Relaxed structures from a DFT study of interstitial H in amorphous In-Ga-Zn oxide (In:Ga:Zn = 1:2:1)

They can include metastable forms and reference structures, such as a clean host or a free molecule. Learned potentials proposed many of the starting structures, and made any amorphous part.

A periodic cell (Ga36HIn18O99Zn18, charge +1), relaxed in HSE06:
172
Lattice="12.9681 0 0 0 12.9681 0 0 0 12.9681" pbc="T T T"
In 8.582 12.84 0.038
Ga 5.86 10.732 0.09
Ga 1.207 6.31 0.228
Ga 11.426 8.431 0.205
O 2.631 7.616 0.261
Zn 3.443 3.977 0.431
O 12.784 4.928 0.402
O 5.188 4.968 0.403
O 11.633 10.273 0.509
O 2.216 12.909 0.592
Ga 1.739 1.779 0.677
O 6.889 9.302 0.718
O 9.689 8.261 0.829
Ga 8.671 9.853 0.821
In 11.207 1.486 0.93
O 0 7.678 0.918
O 3.68 2.121 1.016
O 7.25 11.81 1.109
O 4.75 11.899 1.076
O 7.697 3.618 1.15
Ga 9.138 6.515 1.183
O 2.314 5.27 1.335
O 1.91 10.195 1.365
O 9.22 1.151 1.57
O 7.376 6.549 1.637
Ga 6.509 4.958 1.692
Zn 3.474 6.718 1.762
Ga 0.026 4.107 2.039
Ga 0.877 8.872 2.042
O 11.932 12.798 2.045
O 1.116 2.593 2.212
O 11.389 3.137 2.217
Zn 6.407 8.153 2.241
O 9.473 10.671 2.337
Ga 11.312 11.065 2.337
Ga 6.086 12.582 2.34
O 6.398 1.437 2.439
Ga 8.017 2.241 2.383
O 10.333 5.894 2.372
In 2.938 11.715 2.404
Zn 4.522 1.97 2.752
O 4.641 7.649 2.877
O 12.405 9.626 3.007
O 4.295 0.094 3.339
O 1.861 7.864 3.257
O 6.209 4.681 3.461
O 1.135 11.959 3.504
H 0.781 11.067 3.594
O 0.546 4.778 3.722
Ga 12.587 0.144 3.819
O 8.814 3.036 3.842
O 3.67 3.293 3.837
O 7.352 8.737 3.837
Ga 10.679 2.888 3.9
O 6.689 11.733 3.873
Ga 3.496 8.563 3.978
O 3.654 10.413 4.029
Ga 10.637 6.134 4.102
In 1.705 3.048 4.232
In 8.384 10.582 4.162
Zn 0.707 6.681 4.284
O 11.45 11.537 4.381
O 11.262 1.284 4.521
Ga 4.861 4.328 4.694
O 11.841 7.394 4.702
Ga 11.618 9.435 4.706
O 1.022 1.172 4.812
O 11.065 4.433 4.901
In 5.062 12.166 5.049
In 7.763 4.328 5.096
O 9.108 6.376 5.162
Ga 7.649 7.609 5.193
O 9.829 9.338 5.157
O 6.041 3.223 5.606
Zn 10.472 12.729 5.748
O 3.247 8.306 5.794
O 6.771 6.108 5.86
O 4.093 5.326 6.044
Zn 3.024 10.212 6.044
Ga 1.902 0.278 6.119
O 1.569 11.427 6.222
O 8.7 11.454 6.195
O 1.526 3.575 6.349
In 12.636 4.527 6.288
O 0.834 6.383 6.266
O 12.613 9.442 6.29
O 3.686 0.171 6.395
O 6.097 0.4 6.66
O 9.382 1.149 6.687
Zn 2.742 6.672 6.686
O 7.615 8.658 6.728
O 4.904 10.696 6.698
O 8.853 4.099 6.934
Ga 9.162 9.697 6.919
Ga 0.042 11.033 7.118
Ga 5.506 5.831 7.167
In 12.347 7.601 7.184
In 9.418 6.197 7.272
O 11.532 12.031 7.317
In 5.543 2.418 7.395
Ga 10.009 2.663 7.369
O 11.861 2.845 7.398
Zn 5.872 9.172 7.44
In 7.957 12.96 7.625
O 11.459 5.664 7.668
O 10.262 8.12 7.686
O 1.199 0.669 7.83
Ga 4.913 12.271 7.752
Ga 2.425 3.861 7.923
O 5.189 7.387 8.048
O 5.993 4.451 8.223
O 3.718 2.607 8.381
O 2.647 5.629 8.438
Ga 0.079 1.986 8.528
O 9.175 10.299 8.707
O 7.017 1.936 8.821
O 0.876 10.976 8.825
Zn 10.555 11.762 8.911
O 6.442 12.118 8.927
In 7.756 3.945 9.117
O 3.706 11.921 9.113
Ga 1.962 12.464 9.101
O 9.726 3.03 9.216
O 12.77 8.217 9.195
O 1.245 3.246 9.308
Zn 10.78 4.709 9.338
O 8.982 5.732 9.292
O 5.945 9.472 9.501
O 9.135 12.914 9.524
In 10.366 8.647 9.768
O 12.067 1.266 9.93
Ga 5.403 7.751 9.857
Ga 0.252 9.837 10.123
Ga 2.944 5.952 10.225
In 7.771 10.358 10.288
O 11.4 10.446 10.299
Zn 4.799 10.901 10.344
In 3.221 2.373 10.442
O 1.874 0.633 10.532
In 6.549 0.663 10.451
Zn 12.729 6.746 10.532
O 3.653 7.639 10.493
In 10.035 1.486 10.618
O 11.993 4.907 10.726
O 8.561 8.472 10.692
O 4.025 4.56 10.826
O 6.326 6.601 10.915
Zn 8.328 6.609 11.067
O 4.72 1.167 11.25
O 7.165 4.015 11.18
Ga 0.193 0.673 11.31
Zn 0.65 3.983 11.293
O 1.409 5.978 11.285
O 1.513 9.681 11.411
O 11.411 7.822 11.458
O 6.491 11.582 11.456
Ga 5.649 5.026 11.563
O 12.923 11.893 11.686
O 7.992 1.455 11.76
Ga 3.036 8.767 11.912
O 4.4 9.984 12.015
Ga 11.131 11.309 12.007
O 2.128 3.036 12.129
O 10.57 0.136 12.238
O 9.178 10.851 12.244
O 10.153 2.954 12.25
Ga 8.344 3.331 12.428
Zn 11.024 4.762 12.466
O 9.234 5.591 12.527
O 12.965 1.745 12.769
Zn 1.292 11.222 12.846
Zn 4.081 0.463 12.926

A periodic cell (Ga36HIn18O99Zn18, charge -1), relaxed in r2SCAN:
172
Lattice="12.9681 0 0 0 12.9681 0 0 0 12.9681" pbc="T T T"
Ga 11.396 8.395 0.084
Ga 5.751 10.733 0.108
O 12.96 1.487 0.173
Ga 1.172 6.27 0.246
O 2.623 7.567 0.3
O 11.643 10.254 0.312
O 12.692 4.964 0.471
O 5.225 5.209 0.537
Zn 2.57 3.504 0.626
O 6.805 9.261 0.692
Ga 8.586 9.812 0.72
O 12.941 7.703 0.838
O 9.684 8.277 0.792
In 11.088 1.397 1.032
O 7.13 11.786 1.094
O 4.606 11.892 1.11
O 3.321 1.814 1.203
O 7.673 3.616 1.187
Ga 9.204 6.519 1.229
Ga 1.455 1.091 1.33
O 2.288 5.217 1.309
Zn 3.809 6.42 1.379
O 1.787 10.21 1.355
O 9.077 1.097 1.574
Ga 6.561 5 1.781
O 7.493 6.564 1.845
Ga 0.816 8.853 2.039
Ga 11.257 10.919 2.045
Ga 12.794 4.134 2.101
O 1.075 2.736 2.247
O 9.42 10.649 2.23
O 11.684 12.656 2.221
O 11.255 3.094 2.276
Zn 6.37 8.145 2.255
Ga 5.995 12.571 2.347
O 6.279 1.448 2.403
Ga 7.923 2.217 2.416
O 10.463 5.912 2.373
In 2.949 11.551 2.51
O 1.32 12.823 2.707
Zn 4.408 1.893 2.8
O 4.611 7.495 2.768
O 12.24 9.587 2.909
O 1.724 7.888 3.312
O 4.328 0.005 3.454
O 6.227 4.668 3.544
Ga 12.744 0.071 3.841
O 3.644 3.303 3.824
O 0.402 4.801 3.773
O 7.31 8.773 3.842
O 8.747 2.955 3.893
Ga 3.453 8.389 3.878
O 3.635 10.229 3.943
O 6.765 11.805 3.864
Ga 10.615 2.807 3.987
Ga 10.643 6.108 4.135
In 8.407 10.605 4.125
In 1.656 3.073 4.241
Zn 0.682 6.657 4.327
O 11.31 1.211 4.489
Ga 4.842 4.274 4.744
Ga 11.736 9.464 4.696
O 11.827 7.38 4.768
O 1.043 1.185 4.919
O 12.122 11.566 4.864
O 10.97 4.382 4.962
O 9.085 6.407 5.121
O 9.929 9.446 5.081
In 7.74 4.287 5.163
Ga 7.607 7.621 5.188
In 5.285 12.371 5.194
O 6.011 3.171 5.668
O 3.358 8.272 5.744
Zn 10.629 12.828 5.833
O 6.817 6.119 5.968
Zn 3.187 10.212 5.962
O 4.086 5.306 6.086
O 1.784 11.512 6.095
O 8.856 11.535 6.147
Ga 2.074 0.387 6.17
O 1.545 3.633 6.284
In 12.611 4.497 6.315
O 0.859 6.36 6.293
O 12.743 9.414 6.258
O 3.855 0.425 6.483
O 9.429 1.255 6.636
O 6.309 0.392 6.732
Zn 2.759 6.744 6.702
O 7.637 8.751 6.677
O 4.994 10.817 6.704
Ga 0.073 11.183 6.735
Ga 9.218 9.761 6.865
O 8.84 4.128 6.994
In 12.341 7.597 7.145
Ga 5.492 5.815 7.226
In 9.343 6.232 7.259
Ga 10.034 2.715 7.442
O 11.888 2.796 7.42
O 11.653 12.173 7.392
In 5.536 2.328 7.485
Zn 5.891 9.24 7.457
O 11.408 5.671 7.648
O 10.247 8.147 7.612
In 8.151 0.026 7.698
O 1.228 0.663 7.818
Ga 2.442 4.006 7.837
Ga 5.005 12.37 7.942
O 5.234 7.418 8.049
O 6 4.446 8.278
O 3.706 2.801 8.358
O 2.679 5.75 8.438
Ga 0.146 1.974 8.582
O 0.869 10.932 8.626
O 9.221 10.337 8.665
O 7.161 1.957 8.844
H 4.895 0.786 8.926
Zn 10.696 11.708 8.91
O 3.65 11.584 9.025
O 6.737 12.018 8.975
Ga 1.97 12.362 9.031
O 1.184 3.43 9.119
In 7.763 3.968 9.197
O 12.759 8.166 9.153
O 9.781 3.089 9.286
Zn 10.751 4.809 9.342
O 8.961 5.804 9.322
O 9.415 0.021 9.521
O 5.898 9.477 9.517
In 10.292 8.635 9.715
Ga 5.421 7.74 9.87
Ga 0.28 9.826 9.938
O 12.35 1.557 10.229
In 7.715 10.444 10.234
O 2.057 0.652 10.342
Ga 2.935 5.951 10.251
O 11.422 10.373 10.261
In 6.442 0.699 10.422
In 3.309 2.436 10.395
Zn 4.665 10.792 10.406
Zn 12.731 6.764 10.52
O 3.66 7.634 10.501
O 8.47 8.504 10.638
In 10.258 1.534 10.67
O 11.946 4.943 10.743
O 4.029 4.592 10.865
Zn 0.585 3.946 10.992
O 6.319 6.608 10.97
Zn 8.318 6.652 11.128
O 7.125 4.033 11.266
O 1.381 5.989 11.286
O 1.441 9.57 11.334
O 11.29 7.723 11.382
O 4.796 1.406 11.455
O 6.299 11.605 11.468
O 12.952 11.967 11.494
Ga 0.648 0.755 11.558
O 7.955 1.428 11.737
Ga 5.609 5.054 11.683
O 1.893 2.905 11.865
Ga 2.969 8.691 11.914
Ga 11.201 11.393 11.858
O 4.295 9.934 12.091
O 9.078 10.839 12.157
O 10.514 0.101 12.302
O 10.122 2.945 12.33
Ga 8.274 3.207 12.454
Zn 10.993 4.757 12.475
O 9.236 5.645 12.558
Zn 1.248 11.073 12.689
Zn 3.924 0.444 12.84
O 2.075 12.832 12.941
In 8.487 12.792 12.956

A periodic cell (Ga36HIn18O99Zn18, charge -1), relaxed in HSE06:
172
Lattice="12.9681 0 0 0 12.9681 0 0 0 12.9681" pbc="T T T"
Ga 11.392 8.407 0.093
Ga 5.754 10.732 0.106
O 12.961 1.489 0.169
Ga 1.171 6.277 0.244
O 2.622 7.569 0.278
O 11.627 10.264 0.333
O 12.688 4.978 0.479
O 5.236 5.215 0.529
Zn 2.581 3.505 0.612
O 6.811 9.281 0.72
Ga 8.59 9.827 0.738
O 12.94 7.716 0.836
O 9.686 8.292 0.811
In 11.098 1.386 1.035
O 7.127 11.805 1.084
O 4.61 11.884 1.116
O 3.331 1.815 1.204
O 7.657 3.6 1.176
Ga 9.193 6.536 1.236
Ga 1.463 1.092 1.323
O 2.292 5.221 1.29
Zn 3.81 6.43 1.361
O 1.777 10.218 1.37
O 9.085 1.115 1.558
Ga 6.562 4.992 1.778
O 7.483 6.557 1.848
Ga 0.804 8.862 2.046
Ga 12.815 4.123 2.089
Ga 11.248 10.927 2.067
O 1.09 2.731 2.244
O 11.685 12.663 2.231
O 11.272 3.087 2.265
Zn 6.369 8.143 2.274
O 9.414 10.656 2.256
O 6.295 1.434 2.439
Ga 7.929 2.219 2.419
O 10.424 5.915 2.395
Ga 6.002 12.561 2.354
In 2.951 11.549 2.514
O 1.328 12.825 2.697
Zn 4.41 1.877 2.807
O 4.598 7.502 2.763
O 12.234 9.597 2.924
O 1.708 7.885 3.307
O 6.224 4.625 3.533
O 4.341 12.953 3.459
Ga 12.756 0.08 3.843
O 0.423 4.792 3.753
O 8.76 2.97 3.888
O 3.644 3.275 3.852
Ga 3.435 8.383 3.873
O 7.325 8.761 3.858
O 3.607 10.219 3.934
O 6.762 11.784 3.868
Ga 10.629 2.822 3.975
Ga 10.633 6.103 4.146
In 8.399 10.591 4.142
In 1.657 3.078 4.241
Zn 0.674 6.643 4.323
O 11.332 1.236 4.49
Ga 4.844 4.264 4.744
Ga 11.72 9.404 4.696
O 11.823 7.377 4.752
O 1.074 1.186 4.906
O 12.136 11.59 4.869
O 11.003 4.388 4.956
O 9.926 9.452 5.099
In 7.729 4.264 5.174
O 9.105 6.42 5.167
Ga 7.621 7.611 5.201
In 5.304 12.38 5.198
O 6.007 3.171 5.686
O 3.338 8.264 5.733
Zn 10.65 12.848 5.835
O 6.796 6.103 5.911
Zn 3.189 10.21 5.95
O 4.09 5.304 6.077
O 1.779 11.507 6.107
Ga 2.076 0.375 6.168
O 8.833 11.518 6.156
O 1.534 3.653 6.282
In 12.607 4.498 6.339
O 0.837 6.366 6.297
O 12.721 9.407 6.255
O 3.855 0.401 6.479
O 9.423 1.244 6.643
O 6.307 0.401 6.735
Zn 2.752 6.73 6.694
O 7.642 8.736 6.686
O 4.996 10.822 6.694
Ga 0.058 11.181 6.704
Ga 9.212 9.756 6.877
O 8.857 4.13 6.976
Ga 5.503 5.811 7.201
In 12.354 7.606 7.175
In 9.38 6.222 7.275
Ga 10.023 2.706 7.442
O 11.876 2.797 7.428
Zn 5.892 9.24 7.449
O 11.65 12.162 7.39
In 5.54 2.338 7.503
O 10.258 8.144 7.642
In 8.144 0.015 7.69
O 11.425 5.675 7.664
O 1.23 0.67 7.809
Ga 2.431 3.998 7.842
Ga 4.993 12.378 7.928
O 5.247 7.405 8.035
O 6.027 4.452 8.256
O 3.708 2.812 8.369
O 2.671 5.74 8.44
Ga 0.14 1.966 8.581
O 0.864 10.941 8.63
O 9.216 10.34 8.672
H 4.892 0.806 8.911
O 7.149 1.967 8.857
Zn 10.693 11.718 8.912
O 3.654 11.606 9.03
O 6.732 12.025 8.974
Ga 1.966 12.365 9.02
O 1.164 3.428 9.107
In 7.76 3.967 9.206
O 12.78 8.176 9.161
O 9.769 3.082 9.279
O 8.957 5.788 9.312
Zn 10.748 4.79 9.351
O 9.415 0.041 9.506
O 5.902 9.465 9.504
In 10.293 8.662 9.726
Ga 5.42 7.729 9.851
Ga 0.282 9.84 9.941
O 12.339 1.539 10.22
Ga 2.938 5.948 10.248
In 7.705 10.436 10.226
O 2.031 0.66 10.327
O 11.422 10.388 10.265
In 6.439 0.689 10.411
In 3.307 2.418 10.393
Zn 4.676 10.785 10.395
Zn 12.725 6.774 10.531
O 3.665 7.63 10.49
O 8.478 8.52 10.637
In 10.26 1.533 10.662
O 11.942 4.952 10.749
O 4.038 4.598 10.859
Zn 0.596 3.964 10.979
O 6.32 6.608 10.955
Zn 8.318 6.662 11.121
O 7.128 4.036 11.267
O 1.382 5.994 11.281
O 1.456 9.585 11.324
O 4.785 1.375 11.428
O 11.299 7.764 11.38
O 6.313 11.582 11.46
O 12.941 11.962 11.516
Ga 0.636 0.744 11.556
O 7.922 1.403 11.747
Ga 5.613 5.06 11.678
O 1.907 2.921 11.849
Ga 2.976 8.692 11.898
Ga 11.194 11.393 11.874
O 4.301 9.933 12.083
O 9.085 10.849 12.179
O 10.51 0.11 12.298
O 10.093 2.946 12.301
Ga 8.249 3.168 12.449
Zn 10.981 4.753 12.478
O 9.251 5.689 12.563
Zn 1.261 11.076 12.692
Zn 3.928 0.444 12.85
O 2.074 12.845 12.928
In 8.494 12.795 12.962

A periodic cell (Ga36HIn18O99Zn18, charge -1), relaxed in r2SCAN:
172
Lattice="12.9681 0 0 0 12.9681 0 0 0 12.9681" pbc="T T T"
In 8.511 12.809 0.023
O 0.002 1.537 0.105
Ga 11.44 8.396 0.144
Ga 5.792 10.754 0.115
Ga 1.239 6.348 0.24
O 2.71 7.621 0.223
O 12.744 5.028 0.429
O 11.666 10.255 0.38
O 5.231 5.247 0.475
Zn 2.661 3.587 0.672
O 6.837 9.285 0.716
O 9.716 8.228 0.8
Ga 8.635 9.777 0.775
O 0.03 7.737 0.889
In 11.11 1.425 0.993
O 3.393 1.845 1.136
O 7.127 11.838 1.096
O 4.603 11.909 1.086
Ga 1.506 1.162 1.226
O 7.694 3.649 1.159
Ga 9.2 6.486 1.211
O 2.337 5.307 1.326
Zn 3.869 6.507 1.346
O 1.801 10.239 1.388
O 9.11 1.136 1.572
Ga 6.566 5.03 1.719
O 7.493 6.6 1.834
Ga 12.848 4.17 2.046
Ga 0.798 8.922 2.101
Ga 11.237 10.97 2.11
O 1.144 2.79 2.185
O 11.3 3.141 2.204
O 11.681 12.712 2.235
Zn 6.434 8.225 2.336
O 9.427 10.613 2.251
Ga 5.98 12.607 2.335
O 6.293 1.473 2.394
Ga 7.933 2.25 2.393
O 10.441 5.875 2.364
In 2.954 11.599 2.519
O 1.329 12.878 2.576
Zn 4.425 1.944 2.783
O 4.648 7.561 2.762
O 12.216 9.622 2.975
O 1.722 7.912 3.321
O 6.243 4.582 3.435
O 4.299 0.064 3.451
O 0.417 4.82 3.735
Ga 12.842 0.166 3.791
O 3.656 3.383 3.762
O 6.649 11.715 3.803
Ga 10.668 2.86 3.915
O 8.796 2.966 3.865
Ga 3.456 8.415 3.863
O 7.37 8.852 3.931
O 3.606 10.265 3.968
Ga 10.605 6.067 4.124
In 1.685 3.128 4.22
Zn 0.674 6.662 4.311
In 8.468 10.811 4.25
H 9.521 12.351 4.45
O 11.522 1.396 4.524
Ga 4.876 4.34 4.682
O 11.781 7.347 4.73
Ga 11.676 9.294 4.721
O 1.245 1.187 4.814
O 10.986 4.395 4.947
O 12.309 11.718 4.867
In 7.762 4.3 5.111
O 9.04 6.328 5.132
Ga 7.577 7.565 5.146
O 9.944 9.556 5.247
In 5.248 12.296 5.151
O 6.026 3.172 5.566
Zn 10.662 12.865 5.623
O 6.581 6.083 5.664
O 3.339 8.228 5.717
Zn 3.122 10.141 5.979
O 4.02 5.225 6.09
Ga 2.06 0.358 6.172
O 12.795 9.378 6.196
O 1.8 11.486 6.201
O 1.508 3.614 6.293
In 12.581 4.493 6.333
O 0.827 6.358 6.276
O 3.837 0.362 6.541
O 8.058 11.065 6.462
Ga 0 11.189 6.646
O 6.24 0.421 6.694
O 9.411 1.106 6.7
Zn 2.732 6.699 6.665
O 4.961 10.722 6.684
O 7.781 8.268 6.876
O 8.818 4.115 6.977
Ga 9.142 9.621 6.99
Ga 5.465 5.869 7.128
In 12.398 7.618 7.22
In 9.328 6.306 7.293
O 11.398 11.932 7.275
In 5.552 2.399 7.381
Ga 9.962 2.645 7.417
Zn 6.075 9.255 7.403
O 11.821 2.831 7.475
O 11.398 5.69 7.646
O 1.104 0.664 7.749
O 10.345 8.16 7.71
In 8.037 12.833 7.668
Ga 2.472 3.955 7.816
Ga 4.932 12.277 7.806
O 5.236 7.46 7.974
O 6.014 4.5 8.164
O 3.727 2.694 8.336
O 2.674 5.713 8.411
Ga 0.112 1.993 8.604
O 0.804 10.989 8.639
O 9.162 10.239 8.799
O 7.007 1.993 8.855
Zn 10.592 11.68 8.92
O 6.407 12.171 8.997
Ga 1.901 12.417 8.992
O 1.219 3.401 9.139
O 3.663 11.841 9.089
In 7.728 3.981 9.154
O 12.83 8.196 9.203
O 9.703 3.037 9.266
Zn 10.767 4.716 9.287
O 8.977 5.771 9.325
O 6.004 9.5 9.476
O 9.216 12.897 9.562
Ga 5.436 7.772 9.791
In 10.335 8.591 9.807
Ga 0.281 9.892 9.979
O 12.239 1.464 10.174
Ga 2.957 5.981 10.21
O 1.917 0.753 10.267
O 11.401 10.372 10.287
Zn 4.819 10.923 10.327
In 3.259 2.463 10.395
O 3.676 7.677 10.418
In 7.791 10.351 10.394
In 6.557 0.731 10.479
Zn 12.768 6.761 10.516
In 10.16 1.489 10.652
O 11.975 4.939 10.682
O 4.06 4.606 10.778
O 8.546 8.435 10.8
O 6.316 6.623 10.892
Zn 0.637 4.006 11.035
Zn 8.305 6.574 11.11
O 7.138 4.061 11.236
O 4.748 1.281 11.277
O 1.426 6.018 11.277
O 1.494 9.629 11.331
O 11.359 7.693 11.449
Ga 0.551 0.707 11.513
O 6.458 11.614 11.493
O 12.93 11.916 11.523
Ga 5.612 5.08 11.628
O 8.028 1.492 11.765
Ga 3.043 8.758 11.843
O 1.963 3.018 11.912
Ga 11.175 11.353 11.909
O 4.388 9.996 11.99
O 9.135 10.819 12.218
O 10.519 0.095 12.291
O 10.191 2.959 12.295
Ga 8.374 3.362 12.441
Zn 11.057 4.764 12.436
O 9.217 5.542 12.556
Zn 1.274 11.092 12.719
Zn 3.94 0.437 12.789
O 2.081 12.874 12.847

A periodic cell (Ga36HIn18O99Zn18, charge -1), relaxed in HSE06:
172
Lattice="12.9681 0 0 0 12.9681 0 0 0 12.9681" pbc="T T T"
In 8.52 12.804 0.029
O 0.002 1.533 0.107
Ga 11.439 8.405 0.143
Ga 5.791 10.754 0.11
Ga 1.236 6.35 0.238
O 2.703 7.621 0.206
O 12.74 5.033 0.435
O 11.65 10.261 0.386
O 5.246 5.252 0.475
Zn 2.657 3.583 0.656
O 6.841 9.304 0.735
O 9.722 8.238 0.811
Ga 8.639 9.78 0.779
O 0.027 7.745 0.885
In 11.117 1.413 0.997
O 3.396 1.845 1.139
O 4.602 11.898 1.093
O 7.111 11.863 1.077
Ga 1.509 1.158 1.229
O 7.678 3.632 1.155
Ga 9.196 6.498 1.217
O 2.341 5.307 1.304
Zn 3.868 6.514 1.33
O 1.778 10.249 1.402
O 9.114 1.151 1.555
Ga 6.571 5.027 1.724
O 7.489 6.596 1.834
Ga 12.862 4.16 2.038
Ga 0.785 8.925 2.107
Ga 11.232 10.975 2.116
O 1.154 2.785 2.182
O 11.314 3.13 2.198
O 9.421 10.626 2.25
O 11.695 12.711 2.227
Zn 6.431 8.222 2.349
Ga 5.983 12.597 2.342
O 6.306 1.461 2.433
Ga 7.937 2.248 2.4
O 10.413 5.871 2.381
In 2.954 11.591 2.521
O 1.348 12.888 2.59
Zn 4.422 1.924 2.786
O 4.634 7.568 2.756
O 12.202 9.625 2.982
O 1.708 7.908 3.316
O 6.243 4.583 3.442
O 4.311 0.042 3.454
O 0.439 4.81 3.718
Ga 12.847 0.174 3.792
O 3.657 3.353 3.788
O 6.654 11.712 3.814
Ga 10.676 2.869 3.907
O 8.803 2.986 3.859
Ga 3.438 8.408 3.86
O 7.387 8.845 3.934
O 3.577 10.252 3.954
Ga 10.607 6.059 4.131
In 1.686 3.129 4.22
Zn 0.669 6.65 4.311
In 8.47 10.812 4.257
H 9.522 12.344 4.416
O 11.514 1.397 4.508
Ga 4.877 4.328 4.679
O 11.782 7.341 4.716
Ga 11.654 9.266 4.718
O 1.242 1.2 4.824
O 11.019 4.395 4.943
O 12.313 11.733 4.862
In 7.758 4.293 5.121
O 9.07 6.343 5.163
Ga 7.611 7.574 5.16
In 5.276 12.332 5.159
O 9.931 9.548 5.254
O 6.028 3.183 5.585
Zn 10.66 12.872 5.621
O 6.629 6.083 5.677
O 3.321 8.228 5.709
Zn 3.131 10.151 5.959
O 4.049 5.252 6.065
Ga 2.053 0.348 6.169
O 12.759 9.376 6.197
O 1.788 11.482 6.208
O 1.509 3.641 6.29
O 0.812 6.366 6.285
In 12.583 4.495 6.353
O 3.831 0.343 6.529
O 8.103 11.105 6.465
Ga 12.957 11.186 6.625
O 6.231 0.449 6.708
O 9.4 1.112 6.698
Zn 2.73 6.689 6.66
O 4.971 10.738 6.669
O 7.766 8.306 6.872
O 8.835 4.113 6.963
Ga 9.133 9.629 6.999
Ga 5.487 5.867 7.114
In 12.396 7.625 7.231
In 9.352 6.287 7.298
O 11.407 11.941 7.271
In 5.559 2.425 7.401
Ga 9.96 2.642 7.415
Zn 6.05 9.248 7.403
O 11.818 2.83 7.479
O 11.408 5.691 7.655
O 10.335 8.15 7.726
In 8.03 12.849 7.667
O 1.118 0.671 7.752
Ga 2.456 3.943 7.831
Ga 4.919 12.28 7.801
O 5.238 7.447 7.972
O 6.038 4.506 8.157
O 3.73 2.702 8.347
O 2.678 5.695 8.414
Ga 0.104 1.979 8.604
O 0.804 10.994 8.647
O 9.159 10.243 8.809
O 6.988 2.007 8.879
Zn 10.591 11.686 8.911
O 6.395 12.189 8.988
Ga 1.9 12.414 8.99
O 1.201 3.392 9.133
O 3.659 11.84 9.085
In 7.729 3.979 9.168
O 12.837 8.199 9.198
O 9.697 3.03 9.261
Zn 10.764 4.706 9.294
O 8.97 5.755 9.311
O 6.005 9.487 9.476
O 9.229 12.924 9.537
Ga 5.437 7.759 9.784
In 10.341 8.612 9.807
Ga 0.284 9.891 9.975
O 12.234 1.452 10.171
Ga 2.962 5.972 10.21
O 1.909 0.75 10.265
O 11.405 10.385 10.285
Zn 4.822 10.91 10.317
In 3.26 2.444 10.397
O 3.683 7.666 10.417
In 7.787 10.324 10.399
In 6.543 0.718 10.476
Zn 12.763 6.766 10.522
In 10.164 1.487 10.646
O 11.966 4.944 10.69
O 4.067 4.606 10.784
O 8.56 8.432 10.79
O 6.32 6.616 10.885
Zn 0.641 4.016 11.022
Zn 8.312 6.571 11.108
O 7.144 4.06 11.243
O 4.741 1.264 11.271
O 1.426 6.018 11.27
O 1.504 9.636 11.319
O 11.371 7.733 11.439
Ga 0.551 0.702 11.517
O 6.462 11.588 11.476
O 12.926 11.917 11.538
Ga 5.617 5.081 11.631
O 7.999 1.462 11.771
Ga 3.045 8.755 11.831
O 1.969 3.02 11.894
Ga 11.176 11.355 11.912
O 4.386 9.994 11.987
O 9.13 10.822 12.222
O 10.513 0.096 12.287
O 10.159 2.952 12.274
Ga 8.341 3.301 12.441
Zn 11.042 4.755 12.442
O 9.233 5.578 12.565
Zn 1.283 11.09 12.717
Zn 3.939 0.436 12.802
O 2.077 12.88 12.846
